Relaxed point defects in NdCuS2 (P21/c)

Each is one defect in a periodic cell, named by the atoms that it adds and removes. Nearby atoms may have rearranged, and its site needn't be the most stable one. Unless it was free, the lattice is the bulk crystal's, which may come from another functional.

S in place of one Nd atom (Cu12Nd11S25, charge -2, atomic moments summing to 0.8 μB), loosely relaxed in r2SCAN:
48
Lattice="-6.5233 -7.19 -0.0424 0.9705 -7.19 -6.7946 5.5528 -7.19 6.837" pbc="T T T"
S -4.886 -12.624 -5.862
Nd -0.24 -10.352 -5.42
S -2.681 -11.587 -5.108
Cu -3.167 -9.687 -3.811
Cu -3.229 -16.599 -3.727
S 0.008 -12.482 -3.374
S 1.064 -9.174 -3.346
S -0.257 -5.141 -3.328
Cu -2.201 -11.957 -2.914
Nd -0.979 -14.786 -2.071
Nd -0.852 -7.534 -2.113
S 2.942 -13.581 -1.857
S -3.546 -13.582 -1.846
S -3.564 -6.411 -1.832
S -2.497 -17.168 -1.552
S -2.442 -9.926 -1.566
Nd -5.071 -11.195 -1.443
Nd 1.411 -11.14 -1.357
Cu 2.749 -15.605 -0.309
Cu -3.689 -8.414 -0.298
Cu 2.843 -8.322 -0.324
S 5.516 -12.838 -0.188
S 0.59 -1.673 -0.125
S 0.517 -16.055 -0.009
S -0.571 -12.78 0.006
S 0.589 -8.817 0.014
S -0.491 -5.58 0.014
Cu -2.846 -13.153 0.28
Cu -2.728 -6.113 0.391
Cu 3.45 -13.299 0.5
Nd 5.085 -10.544 1.389
Nd -1.436 -10.395 1.361
S 2.345 -11.605 1.594
S 2.491 -4.455 1.578
S -2.868 -8.036 1.844
S 3.557 -15.206 1.89
S 3.575 -8.112 1.917
Nd 0.904 -14.062 2.067
Nd 0.983 -6.862 2.051
Cu 2.299 -9.661 3.08
S 0.11 -16.424 3.326
S -1.038 -12.464 3.399
S 0.055 -9.179 3.417
Cu 3.111 -11.969 3.834
Cu 3.21 -4.743 3.781
Nd 4.573 -7.741 4.69
S 2.987 -9.986 5.329
Nd 0.452 -11.25 5.484

S in place of one Nd atom (Cu12Nd11S25, charge -4, atomic moments summing to 0.7 μB), loosely relaxed in r2SCAN:
48
Lattice="-6.5233 -7.19 -0.0424 0.9705 -7.19 -6.7946 5.5528 -7.19 6.837" pbc="T T T"
S -2.927 -11.408 -5.457
Nd -0.278 -10.423 -5.442
Cu -3.36 -13.486 -4.729
Cu -3.031 -9.608 -3.787
S 1.186 -5.636 -3.836
Cu -3.183 -16.694 -3.652
S 0.086 -12.52 -3.475
S 1.106 -9.227 -3.386
S -0.798 -4.464 -2.765
Nd -0.594 -7.338 -2.239
Nd -1.02 -14.684 -2.079
S 3.068 -13.543 -1.972
S -3.678 -6.399 -1.866
S -2.382 -17.209 -1.54
S -3.574 -13.805 -1.542
Nd -4.839 -11.242 -1.502
S -2.339 -9.759 -1.542
Nd 1.477 -11.184 -1.449
Cu -3.673 -8.351 -0.286
Cu 2.948 -8.478 -0.165
S -0.549 -20.012 -0.139
S 0.632 -1.814 -0.117
S 0.46 -15.993 -0.002
Cu 2.684 -15.653 -0.027
S -0.495 -12.712 -0.043
S 0.644 -8.861 -0.008
Cu -2.708 -5.799 0.092
S -0.428 -5.646 0.058
Cu 3.746 -13.328 0.248
Cu -2.683 -13.175 0.394
S 2.532 -11.681 1.35
Nd -1.438 -10.344 1.27
S -3.962 -11.645 1.488
Nd 5.274 -10.699 1.549
S 3.677 -15.094 1.942
S -2.972 -8.02 1.919
Nd 0.943 -14.026 1.998
S 3.678 -8.236 2.045
Nd 1.11 -6.868 2.048
S 0.281 -16.34 3.342
S -0.992 -12.43 3.312
Cu 2.306 -9.547 3.3
S 0.046 -9.15 3.378
Cu 2.695 -12.094 3.523
Cu 3.301 -4.691 3.741
Nd 4.726 -7.64 4.799
Nd 0.395 -11.157 5.448
S 2.921 -9.767 5.481

Nd in place of one S atom (Cu12Nd13S23, charge +1), loosely relaxed in r2SCAN:
48
Lattice="-6.5233 -7.19 -0.0424 0.9705 -7.19 -6.7946 5.5528 -7.19 6.837" pbc="T T T"
Nd -0.532 -10.406 -5.458
S -3.166 -11.596 -5.293
Nd -4.708 -13.971 -4.943
Cu -3.292 -9.693 -3.759
Cu -3.19 -16.573 -3.695
S -0.136 -12.242 -3.425
S -0.088 -5.32 -3.383
S 1.104 -8.986 -3.287
Cu -2.634 -12.385 -3.166
Nd -0.722 -14.674 -2.201
Nd -1.17 -7.621 -2.054
S 2.853 -13.569 -1.908
S -3.678 -6.322 -1.889
S -2.406 -17.162 -1.679
S -2.638 -9.984 -1.509
Nd 1.445 -11.192 -1.358
Nd 1.279 -3.925 -1.39
Nd 2.501 -7.709 -1.027
Cu -2.625 -12.453 -0.764
Cu 2.759 -15.543 -0.279
Cu -3.798 -8.429 -0.307
S -0.699 -19.929 -0.075
S -0.462 -12.664 0.012
S -0.658 -5.605 -0.026
S 0.466 -1.633 -0.007
S 0.48 -15.954 0.063
S 0.328 -8.874 0.057
Cu 3.605 -13.208 0.3
Cu -2.921 -6.007 0.296
Cu -1.545 -14.616 0.489
S 2.52 -4.774 1.155
Nd 5.05 -10.451 1.444
Nd -1.588 -10.42 1.402
S 2.484 -11.63 1.538
S -2.993 -7.949 1.813
S 3.519 -15.247 1.938
S 3.387 -8.127 1.896
Nd 0.779 -6.828 2.1
Nd 0.987 -13.963 2.153
Cu 2.284 -9.75 3.092
S 0.001 -16.329 3.397
S -1.152 -12.469 3.362
S 0.066 -9.274 3.377
Cu 3.108 -4.683 3.65
Cu 3.209 -11.99 3.786
Nd 4.492 -7.59 4.737
S 2.978 -9.97 5.336
Nd 0.327 -11.141 5.427

Nd in place of one S atom (Cu12Nd13S23, charge +3), loosely relaxed in r2SCAN:
48
Lattice="-6.5233 -7.19 -0.0424 0.9705 -7.19 -6.7946 5.5528 -7.19 6.837" pbc="T T T"
Nd -0.444 -10.37 -5.399
S -3.082 -11.569 -5.327
Nd -4.757 -13.916 -4.96
Cu -3.253 -16.775 -3.821
Cu -3.252 -9.639 -3.848
Cu -2.366 -12.983 -3.622
S -0.086 -12.338 -3.395
S -0.069 -5.223 -3.394
S 1.132 -8.934 -3.222
Nd -0.537 -14.806 -2.054
Nd -1.169 -7.529 -2.148
S 2.974 -13.585 -1.928
S -3.662 -6.351 -1.913
S -2.375 -17.041 -1.592
S -2.621 -9.929 -1.535
Cu -2.284 -12.235 -1.43
Nd 1.459 -11.235 -1.351
Nd -5.204 -11.014 -1.449
Nd 2.631 -7.668 -1.065
Cu 2.922 -15.612 -0.293
Cu -3.701 -8.302 -0.296
S -0.64 -19.798 -0.093
S -0.571 -5.523 -0.064
S -0.573 -12.734 -0.045
S 0.331 -8.765 -0.021
S 0.56 -1.58 0.027
S 0.686 -16.062 0.059
Cu 3.677 -13.218 0.254
Cu -2.827 -5.953 0.251
Nd -1.602 -10.417 1.32
Nd 5.073 -10.361 1.415
Cu 1.775 -9.657 1.408
S 2.553 -11.716 1.545
S 2.306 -4.253 1.603
S 3.438 -7.993 1.755
S 3.598 -15.174 1.892
S -3.022 -7.879 1.924
Nd 0.936 -13.988 2.023
Nd 0.89 -6.62 2.047
S -1.067 -12.382 3.329
S 0.153 -9.199 3.284
S 0.049 -16.283 3.365
Cu 2.382 -8.933 3.617
Cu 3.198 -4.786 3.683
Cu 3.231 -11.884 3.827
Nd 4.719 -7.468 4.814
S 3.212 -10 5.346
Nd 0.489 -11.152 5.416

Nd in place of one S atom (Cu12Nd13S23, charge +5), loosely relaxed in r2SCAN:
48
Lattice="-6.5233 -7.19 -0.0424 0.9705 -7.19 -6.7946 5.5528 -7.19 6.837" pbc="T T T"
Nd -0.464 -10.338 -5.775
S -3.021 -11.763 -5.52
Nd -4.743 -14.052 -4.936
Nd -4.004 -9.839 -4.025
Cu -3.403 -16.783 -3.827
Cu -2.387 -12.49 -3.479
S 0.844 -9.16 -3.515
S -0.12 -12.414 -3.413
S 0.176 -4.539 -3.411
Cu -0.974 -10.446 -2.801
S -3.691 -13.737 -2.152
Nd -0.917 -7.411 -2.117
Nd -0.969 -14.7 -1.898
S 2.762 -13.544 -1.764
S -2.572 -17.039 -1.617
S -2.613 -9.819 -1.551
Nd 1.441 -11.105 -1.268
Nd -4.813 -11.512 -0.944
Cu -3.831 -8.174 -0.546
Cu 2.738 -8.131 -0.366
S 0.544 -1.704 -0.403
Cu 2.636 -15.546 -0.272
S -0.731 -19.963 -0.048
S -0.768 -12.582 -0.036
S 0.513 -8.75 -0.016
S -0.592 -5.582 -0.026
Cu -2.776 -6.081 0.162
S 0.447 -16.025 0.349
Cu 3.58 -13.288 0.456
Nd 4.749 -10.429 1.094
Cu -2.575 -13.183 1.21
Nd -1.522 -10.223 1.391
S 2.336 -11.522 1.558
S -3.149 -7.978 1.727
S 2.354 -4.411 1.759
S 3.426 -15.146 1.907
S 3.484 -8.072 1.941
Nd 0.797 -13.66 2.011
Nd 0.86 -6.848 2.122
Cu 2.148 -9.596 3.089
S -1.219 -12.38 3.403
S -0.074 -9.111 3.503
Cu 3.358 -11.786 3.738
Cu 3.1 -4.685 3.941
S 1.987 -13.457 4.749
Nd 4.293 -7.521 4.763
S 2.865 -9.904 5.288
Nd 0.332 -11.19 5.426

Nd in place of one S atom (Cu12Nd13S23, charge -1, atomic moments summing to 1 μB), loosely relaxed in r2SCAN:
48
Lattice="-6.5233 -7.19 -0.0424 0.9705 -7.19 -6.7946 5.5528 -7.19 6.837" pbc="T T T"
Nd -0.479 -10.431 -5.408
S -3.163 -11.587 -5.341
Nd -4.722 -14.018 -4.917
Cu -3.26 -9.686 -3.79
Cu -3.154 -16.776 -3.61
Cu -2.432 -12.65 -3.465
S -0.167 -5.272 -3.516
S -0.043 -12.303 -3.396
S 1.147 -8.976 -3.229
Nd -0.623 -14.748 -2.064
Nd -1.021 -7.551 -2.031
S 2.919 -13.612 -1.882
S -3.655 -6.363 -1.925
S -2.609 -9.921 -1.559
Nd 1.266 -4.015 -1.53
S -2.308 -16.944 -1.401
Nd 1.611 -11.132 -1.369
Cu -2.442 -12.283 -1.169
Nd 2.577 -7.576 -0.894
Cu 2.893 -15.544 -0.342
Cu -3.761 -8.42 -0.285
S -0.615 -19.942 -0.116
S 0.688 -16.035 0.041
S -0.45 -12.723 -0.042
S -0.71 -5.566 0.008
S 0.513 -1.708 -0.009
S 0.36 -8.888 0.083
Cu 3.695 -13.251 0.324
Cu -2.934 -6.018 0.291
S -3.904 -12.255 0.647
Nd -1.72 -10.394 1.338
Nd 5.105 -10.401 1.357
Cu -2.104 -13.471 1.463
S 2.513 -11.647 1.493
S 3.583 -15.258 1.93
S 3.412 -8.22 1.905
S -3.043 -7.957 1.888
Nd 1.024 -14.011 2.041
Nd 0.837 -6.792 2.104
Cu 2.274 -9.712 3.174
S 0.028 -16.298 3.34
S -1.169 -12.484 3.317
S 0.053 -9.293 3.319
Cu 3.16 -12.004 3.735
Cu 3.064 -4.697 3.708
Nd 4.545 -7.619 4.755
S 3.071 -10.026 5.316
Nd 0.413 -11.16 5.396

Nd in place of one S atom (Cu12Nd13S23, charge -3), loosely relaxed in r2SCAN:
48
Lattice="-6.5233 -7.19 -0.0424 0.9705 -7.19 -6.7946 5.5528 -7.19 6.837" pbc="T T T"
S -3.07 -11.599 -5.389
Nd -0.44 -10.426 -5.414
Nd -4.606 -13.979 -4.928
Cu -3.27 -9.741 -3.802
Cu -3.105 -16.796 -3.525
S -0.001 -12.347 -3.463
S 1.039 -9.024 -3.367
Cu -2.49 -12.364 -3.301
S 0 -5.372 -3.332
Nd -0.74 -14.651 -2.061
Nd -1.238 -7.714 -2.079
S 2.896 -13.56 -1.852
S -2.671 -9.965 -1.525
Nd -5.234 -10.992 -1.446
Nd 1.594 -11.025 -1.419
Nd 1.922 -7.153 -1.398
S 3.862 -9.371 -1.094
Cu -2.488 -12.586 -0.939
Cu 2.841 -15.524 -0.326
Cu -3.756 -8.36 -0.306
S -0.351 -12.582 -0.072
S -0.582 -5.653 -0.063
S -0.648 -19.82 -0.042
S 0.597 -16.01 0.036
S 0.267 -8.932 0.072
S 0.518 -1.621 0.052
Cu -2.499 -14.682 0.343
Cu 3.669 -13.188 0.314
Cu -2.807 -6.088 0.338
S -3.929 -12.245 0.771
Nd -1.74 -10.505 1.403
Nd 5.051 -10.371 1.478
S 2.527 -11.669 1.585
S 3.52 -15.259 1.932
S -3.022 -7.998 1.903
Nd 0.909 -13.971 2
Nd 0.888 -6.926 2.039
S 3.482 -8.167 2.366
Cu 2.211 -9.85 3.128
S 0.049 -16.257 3.368
S -1.142 -12.527 3.359
S 0.004 -9.315 3.386
Cu 3.063 -4.758 3.605
Cu 3.275 -12.021 3.813
S 1.877 -13.528 4.921
Nd 4.545 -7.544 4.871
Nd 0.401 -11.161 5.405
S 3.062 -10.012 5.39

Nd in place of one S atom (Cu12Nd13S23, charge +2, atomic moments summing to 0.5 μB), loosely relaxed in r2SCAN:
48
Lattice="-6.5233 -7.19 -0.0424 0.9705 -7.19 -6.7946 5.5528 -7.19 6.837" pbc="T T T"
Nd -0.44 -10.367 -5.375
S -3.093 -11.555 -5.325
Nd -4.737 -13.921 -4.946
Cu -3.248 -16.776 -3.833
Cu -3.275 -9.63 -3.83
Cu -2.354 -12.981 -3.631
S -0.067 -12.315 -3.389
S -0.054 -5.214 -3.393
S 1.143 -8.906 -3.226
Nd -0.565 -14.782 -2.051
Nd -1.127 -7.518 -2.119
S 2.923 -13.608 -1.923
S -3.641 -6.346 -1.921
S -2.349 -17.085 -1.636
Cu -2.259 -12.174 -1.451
S -2.624 -9.897 -1.54
Nd 1.497 -11.173 -1.359
Nd -5.183 -11.034 -1.429
Nd 2.721 -7.616 -1.024
Cu 2.903 -15.596 -0.293
Cu -3.704 -8.295 -0.298
S -0.642 -19.821 -0.086
S -0.589 -5.519 -0.055
S -0.588 -12.728 -0.044
S 0.361 -8.789 -0.024
S 0.555 -1.581 0.015
S 0.674 -16.061 0.053
Cu 3.672 -13.222 0.247
Cu -2.842 -5.933 0.272
Nd -1.588 -10.444 1.302
Nd 5.074 -10.368 1.395
Cu 1.838 -9.663 1.364
S 2.561 -11.729 1.541
S 2.292 -4.285 1.59
S 3.454 -7.992 1.796
S 3.576 -15.174 1.906
S -3.001 -7.885 1.906
Nd 0.909 -13.989 2.01
Nd 0.859 -6.654 2.051
S -1.092 -12.413 3.335
S 0.139 -9.251 3.275
S 0.026 -16.284 3.372
Cu 2.365 -8.97 3.61
Cu 3.167 -4.773 3.694
Cu 3.236 -11.879 3.821
Nd 4.679 -7.476 4.814
Nd 0.46 -11.161 5.406
S 3.186 -10.003 5.362

Nd in place of one S atom (Cu12Nd13S23, charge +4, atomic moments summing to 0.5 μB), loosely relaxed in r2SCAN:
48
Lattice="-6.5233 -7.19 -0.0424 0.9705 -7.19 -6.7946 5.5528 -7.19 6.837" pbc="T T T"
Nd -0.435 -10.331 -5.371
S -3.114 -11.547 -5.305
Nd -4.785 -13.901 -4.971
Cu -2.134 -13.055 -3.949
Cu -3.293 -9.612 -3.833
Cu -3.25 -16.815 -3.733
S -0.054 -5.215 -3.376
S -0.099 -12.302 -3.331
S 1.142 -8.91 -3.19
Nd -1.156 -7.512 -2.136
Nd -0.515 -14.883 -2.045
S 2.95 -13.593 -1.906
S -3.668 -6.368 -1.902
Cu -1.956 -12.023 -1.712
S -2.65 -9.893 -1.564
S -2.397 -17.005 -1.527
Nd -5.25 -10.958 -1.419
Nd 1.49 -11.24 -1.296
Nd 2.642 -7.621 -0.997
Cu 2.932 -15.657 -0.266
Cu -3.714 -8.266 -0.283
S -0.661 -19.792 -0.096
S -0.659 -12.81 -0.065
S 0.349 -8.759 -0.007
S -0.569 -5.515 -0.035
S 0.547 -1.557 0.04
S 0.699 -16.094 0.068
Cu -2.838 -5.849 0.185
Cu 3.686 -13.273 0.299
Nd -1.629 -10.471 1.297
Nd 5.052 -10.358 1.413
Cu 1.77 -9.671 1.428
S 2.533 -11.738 1.553
S 2.255 -4.248 1.618
S 3.41 -7.985 1.781
S 3.588 -15.162 1.908
S -3.031 -7.954 1.947
Nd 0.907 -14.002 2.012
Nd 0.864 -6.634 2.083
S -1.084 -12.392 3.318
S 0.143 -9.236 3.27
S 0.017 -16.274 3.364
Cu 2.369 -8.957 3.643
Cu 3.184 -4.863 3.629
Cu 3.231 -11.88 3.822
Nd 4.696 -7.463 4.817
Nd 0.473 -11.173 5.399
S 3.221 -10.017 5.359

Nd in place of one S atom (Cu12Nd13S23, charge -2, atomic moments summing to 0.6 μB), loosely relaxed in r2SCAN:
48
Lattice="-6.5233 -7.19 -0.0424 0.9705 -7.19 -6.7946 5.5528 -7.19 6.837" pbc="T T T"
S -3.067 -11.617 -5.419
Nd -0.445 -10.454 -5.417
Nd -4.65 -13.989 -4.954
Cu -3.269 -9.756 -3.829
S 0.039 -12.378 -3.467
Cu -3.081 -16.791 -3.424
Cu -2.421 -12.514 -3.449
S 1.056 -9.042 -3.364
S -0.031 -5.385 -3.357
Nd -0.711 -14.692 -2.066
Nd -1.252 -7.746 -2.117
S -3.689 -6.394 -1.889
S 2.903 -13.575 -1.815
Nd -5.273 -10.992 -1.479
S -2.683 -10.007 -1.536
Nd 1.559 -11.046 -1.398
Nd 1.844 -7.091 -1.449
Cu -2.516 -12.354 -1.118
S -2.723 -16.292 -1.011
Cu 2.856 -15.532 -0.35
Cu -3.734 -8.43 -0.25
S -0.664 -19.806 -0.058
S -0.447 -12.704 -0.055
S -0.565 -5.673 -0.072
S 0.621 -16.052 0.028
S 0.262 -8.96 0.047
S 0.522 -1.645 0.055
Cu 3.66 -13.172 0.338
Cu -2.787 -6.125 0.325
Cu -2.59 -14.309 0.429
S -3.891 -12.281 0.772
Nd -1.723 -10.517 1.442
Nd 5.049 -10.353 1.466
S 2.496 -11.655 1.589
S 3.529 -15.275 1.905
S -3.022 -8.003 1.925
Nd 0.932 -13.999 2.014
Nd 0.914 -6.963 2.002
S 3.514 -8.165 2.37
Cu 2.225 -9.853 3.115
S 0.056 -16.276 3.356
S -1.118 -12.526 3.373
S 0.021 -9.306 3.398
Cu 3.247 -12.05 3.827
Cu 3.126 -4.706 3.752
Nd 4.555 -7.55 4.876
Nd 0.433 -11.179 5.417
S 3.096 -10.035 5.377

Nd in place of one Cu atom (Cu11Nd13S24, charge +2), loosely relaxed in r2SCAN:
48
Lattice="-6.5233 -7.19 -0.0424 0.9705 -7.19 -6.7946 5.5528 -7.19 6.837" pbc="T T T"
Nd -0.19 -10.492 -5.475
S -2.81 -11.911 -5.347
Nd -4.638 -14.054 -4.814
Nd -3.468 -9.638 -4.272
Cu -3.211 -16.818 -3.754
S -0.034 -12.453 -3.368
S 1.075 -9.168 -3.374
S -0.029 -5.175 -3.404
Cu -2.244 -12.012 -2.965
Nd -0.841 -7.537 -2.062
Nd -0.935 -14.776 -1.998
S -3.525 -6.404 -2.009
S -3.572 -13.595 -1.894
S 2.891 -13.531 -1.798
S -2.461 -9.986 -1.661
S -2.48 -17.122 -1.522
Nd -5.09 -11.237 -1.33
Nd 1.412 -11.144 -1.322
Cu -3.672 -8.439 -0.429
Cu 2.867 -15.532 -0.334
Cu 2.8 -8.344 -0.31
S -0.55 -19.851 0.026
S -0.675 -12.707 -0.022
S 0.547 -8.841 0.032
S -0.514 -5.628 -0.018
S 0.624 -1.609 -0.024
S 0.668 -16.025 0.183
Cu -2.714 -6.208 0.181
Cu -2.921 -13.211 0.349
Cu 3.692 -13.157 0.377
Nd -1.474 -10.383 1.377
Nd 4.932 -10.368 1.355
S 2.418 -11.593 1.562
S 2.401 -4.421 1.581
S 3.864 -15.036 1.773
S -2.967 -8.046 1.831
S 3.507 -7.968 1.91
Nd 0.765 -13.748 2.058
Nd 0.928 -6.862 2.085
Cu 2.306 -9.595 3.121
S -0.29 -16.279 3.504
S -1.124 -12.363 3.457
S 0.047 -9.176 3.463
Cu 3.255 -11.941 3.746
Cu 3.15 -4.748 3.796
Nd 4.484 -7.489 4.903
S 3.095 -9.97 5.309
Nd 0.504 -11.191 5.462

Nd in place of one Cu atom (Cu11Nd13S24, charge +1, atomic moments summing to 0.6 μB), loosely relaxed in r2SCAN:
48
Lattice="-6.5233 -7.19 -0.0424 0.9705 -7.19 -6.7946 5.5528 -7.19 6.837" pbc="T T T"
Nd -0.244 -10.464 -5.503
S -2.843 -11.941 -5.359
Nd -4.657 -14.059 -4.812
Nd -3.466 -9.672 -4.251
Cu -3.224 -16.807 -3.732
S -0.037 -12.461 -3.377
S 1.065 -9.183 -3.376
S -0.031 -5.168 -3.406
Cu -2.251 -12.054 -2.949
Nd -0.856 -7.549 -2.062
Nd -0.949 -14.77 -2.001
S -3.521 -6.391 -2.033
S -3.591 -13.593 -1.867
S 2.895 -13.524 -1.823
S -2.452 -9.987 -1.633
S -2.48 -17.131 -1.514
Nd 1.403 -11.146 -1.336
Nd 1.389 -4.014 -1.26
Cu 2.857 -15.532 -0.351
Cu -3.644 -8.494 -0.368
Cu 2.804 -8.337 -0.317
S -0.557 -19.838 0.02
S -0.65 -12.726 -0.007
S 0.55 -8.846 0.028
S -0.538 -5.65 -0.023
S 0.631 -1.565 -0.025
Cu -2.731 -6.204 0.146
S 0.669 -16.034 0.177
Cu -2.902 -13.203 0.355
Cu 3.672 -13.152 0.365
Nd -1.471 -10.389 1.377
Nd 4.942 -10.363 1.368
S 2.428 -11.556 1.55
S 2.424 -4.42 1.583
S 3.87 -15.035 1.732
S -2.971 -8.054 1.866
S 3.507 -7.966 1.915
Nd 0.85 -13.77 2.055
Nd 0.925 -6.855 2.07
Cu 2.313 -9.574 3.133
S -1.098 -12.374 3.447
S -0.285 -16.26 3.509
S 0.05 -9.17 3.463
Cu 3.257 -11.938 3.737
Cu 3.173 -4.746 3.793
Nd 4.492 -7.469 4.901
S 3.098 -9.966 5.307
Nd 0.511 -11.196 5.465

Cu in place of one S atom (Cu13Nd12S23, charge +1), relaxed in r2SCAN:
48
Lattice="-6.5233 -7.19 -0.0424 0.9705 -7.19 -6.7946 5.5528 -7.19 6.837" pbc="T T T"
Nd -0.494 -10.406 -5.428
S -3.098 -11.644 -5.24
Nd -4.666 -14.021 -4.909
Cu -3.231 -16.817 -3.76
Cu -3.249 -9.609 -3.777
S -0.137 -12.409 -3.382
S 1.059 -9.108 -3.389
S -0.02 -5.256 -3.378
Cu -2.448 -11.99 -2.999
Nd -0.987 -7.575 -2.06
Nd -0.877 -14.793 -2.039
Cu -3.756 -13.782 -1.851
S 2.938 -13.531 -1.875
S -3.572 -6.36 -1.883
S -2.506 -17.096 -1.555
S -2.509 -9.993 -1.556
Nd 1.4 -11.169 -1.363
Nd -5.147 -11.106 -1.369
Cu -3.7 -8.364 -0.372
Cu 2.837 -15.533 -0.338
Cu 2.814 -8.463 -0.222
S -0.618 -19.914 -0.048
S 0.593 -16.024 0.015
S -0.606 -12.776 -0.013
S 0.544 -8.811 -0.016
S -0.606 -5.549 -0.006
S 0.544 -1.626 -0.024
Cu 3.656 -13.196 0.345
Cu -2.86 -6.036 0.35
Cu -2.805 -13.3 0.375
Nd -1.461 -10.404 1.333
Nd 5.112 -10.429 1.407
S 2.474 -4.448 1.514
S 2.482 -11.609 1.553
S 3.553 -15.204 1.894
S -3.002 -8.013 1.871
S 3.551 -8.025 1.897
Nd 0.924 -6.799 2.022
Nd 0.947 -13.994 2.051
Cu 2.327 -9.643 3.062
S 0.054 -16.328 3.396
S -1.047 -12.401 3.387
S 0.074 -9.159 3.374
Cu 3.219 -4.756 3.738
Cu 3.245 -11.962 3.769
Nd 4.578 -7.546 4.768
S 3.065 -9.948 5.278
Nd 0.464 -11.156 5.435

Cu in place of one S atom (Cu13Nd12S23, charge +3), loosely relaxed in r2SCAN:
48
Lattice="-6.5233 -7.19 -0.0424 0.9705 -7.19 -6.7946 5.5528 -7.19 6.837" pbc="T T T"
Nd -0.462 -10.448 -5.652
S -3.053 -11.621 -5.41
Nd -4.667 -13.874 -4.963
Cu -2.916 -9.724 -3.96
S 1.009 -9.094 -3.596
S -0.057 -12.419 -3.511
S 0.009 -4.999 -3.447
Cu -3.319 -15.997 -3.216
Cu -2.3 -12.062 -3.202
Nd -0.958 -7.533 -2.184
Nd -0.761 -14.701 -1.972
S -3.445 -13.682 -1.989
S 2.845 -13.524 -1.893
S -2.501 -9.978 -1.775
S -2.399 -17.169 -1.567
Nd 1.395 -11.096 -1.48
Nd -4.928 -11.416 -1.323
Cu -3.952 -8.348 -1.294
S 0.571 -1.674 -0.356
Cu 2.77 -15.554 -0.327
Cu 2.838 -8.411 -0.312
S -0.669 -19.942 -0.103
S 0.569 -8.801 -0.099
S -0.587 -5.613 -0.099
S -0.55 -12.674 -0.047
S 0.571 -16.035 0.237
Cu -2.777 -13.27 0.248
Cu 3.612 -13.214 0.317
Cu -2.828 -6.201 0.283
Nd 4.956 -10.445 1.227
Cu -4.54 -9.58 1.213
Nd -1.395 -10.379 1.339
S 2.416 -11.573 1.486
S 2.556 -4.527 1.518
S 3.586 -15.136 1.829
S -2.981 -7.999 1.79
S 3.636 -7.998 1.888
Nd 0.978 -13.841 2.022
Nd 0.923 -6.83 1.965
Cu 2.301 -9.59 2.996
S -1.059 -12.415 3.374
S 0.075 -9.13 3.383
Cu 3.273 -11.881 3.657
Cu 3.226 -4.674 3.794
Nd 4.349 -7.473 4.72
S 2.002 -13.449 4.836
S 3 -9.935 5.236
Nd 0.412 -11.128 5.428

Cu in place of one S atom (Cu13Nd12S23, charge -1), relaxed in r2SCAN:
48
Lattice="-6.5233 -7.19 -0.0424 0.9705 -7.19 -6.7946 5.5528 -7.19 6.837" pbc="T T T"
Nd -0.459 -10.403 -5.459
S -3.087 -11.564 -5.417
Nd -4.593 -13.966 -4.882
Cu -3.219 -9.628 -3.755
Cu -3.209 -16.764 -3.734
S -0.101 -12.383 -3.424
S 1.067 -9.081 -3.393
S -0.029 -5.257 -3.364
Cu -2.474 -12.107 -3.232
Nd -1.023 -14.702 -2.054
Nd -0.941 -7.582 -2.017
Cu -3.695 -13.682 -1.931
S -3.563 -6.37 -1.914
S 2.931 -13.55 -1.849
S -2.474 -9.974 -1.561
S -2.535 -17.089 -1.525
Nd -5.024 -11.21 -1.376
Nd 1.403 -11.155 -1.365
Cu -3.681 -8.372 -0.387
Cu 2.8 -15.534 -0.302
Cu 2.798 -8.253 -0.273
S -0.617 -19.919 -0.036
S 0.532 -15.989 -0.007
S -0.642 -12.745 -0.01
S 0.555 -8.879 0.028
S -0.584 -5.578 0.002
S 0.586 -1.652 -0.032
Cu -2.888 -13.252 0.332
Cu -2.834 -6.025 0.309
Cu 3.675 -13.225 0.377
Nd -1.469 -10.417 1.364
Nd 5.072 -10.412 1.409
S 2.463 -11.639 1.567
S 2.473 -4.433 1.58
S -2.968 -8.006 1.828
S 3.55 -15.206 1.907
Nd 0.92 -14.028 2.036
Nd 0.973 -6.835 2.013
S 3.537 -8.125 2.056
Cu 2.27 -9.685 3.152
S 0.075 -16.364 3.394
S -1.057 -12.444 3.399
S 0.02 -9.155 3.408
Cu 3.251 -11.995 3.756
Cu 3.21 -4.731 3.796
Nd 4.567 -7.607 4.783
S 3.049 -9.962 5.345
Nd 0.444 -11.15 5.439

Cu in place of one S atom (Cu13Nd12S23, charge -3), relaxed in r2SCAN:
48
Lattice="-6.5233 -7.19 -0.0424 0.9705 -7.19 -6.7946 5.5528 -7.19 6.837" pbc="T T T"
Nd -0.458 -10.429 -5.498
S -3.101 -11.555 -5.381
Nd -4.617 -13.946 -4.778
Cu -3.232 -16.777 -3.731
Cu -3.207 -9.617 -3.681
S -0.08 -12.426 -3.443
S 1.023 -9.192 -3.434
S -0.117 -5.115 -3.433
Cu -2.501 -12.176 -3.181
Nd -1.088 -14.675 -2.051
Nd -0.731 -7.495 -2.051
Cu -3.931 -13.754 -1.958
S 2.964 -13.531 -1.869
S -3.533 -6.347 -1.927
S -2.418 -9.897 -1.518
S 3.972 -9.898 -1.488
Nd -4.969 -11.332 -1.412
Nd 1.395 -11.184 -1.371
Cu 2.811 -15.529 -0.296
Cu -3.66 -8.375 -0.346
Cu 2.821 -8.254 -0.245
S -0.611 -19.915 -0.008
S 0.55 -15.971 -0.021
S -0.59 -12.728 -0.005
S -0.611 -5.577 0.012
S 0.592 -1.684 -0.02
S 0.577 -8.921 0.061
Cu -2.858 -13.215 0.194
Cu -2.884 -5.977 0.282
Cu 3.678 -13.211 0.371
Nd -1.46 -10.404 1.355
Nd 5.059 -10.377 1.402
S 2.429 -11.625 1.507
S 2.502 -4.459 1.548
S 3.551 -15.209 1.923
S -2.996 -7.999 1.864
Nd 0.937 -14.021 2.045
Nd 0.995 -6.838 2.004
S 3.535 -8.133 2.111
Cu 2.266 -9.702 3.182
S 0.084 -16.342 3.406
S -1.041 -12.433 3.41
S 0.009 -9.153 3.424
Cu 3.194 -12.04 3.668
Cu 3.226 -4.744 3.754
Nd 4.599 -7.606 4.816
S 3.044 -9.937 5.365
Nd 0.458 -11.169 5.465
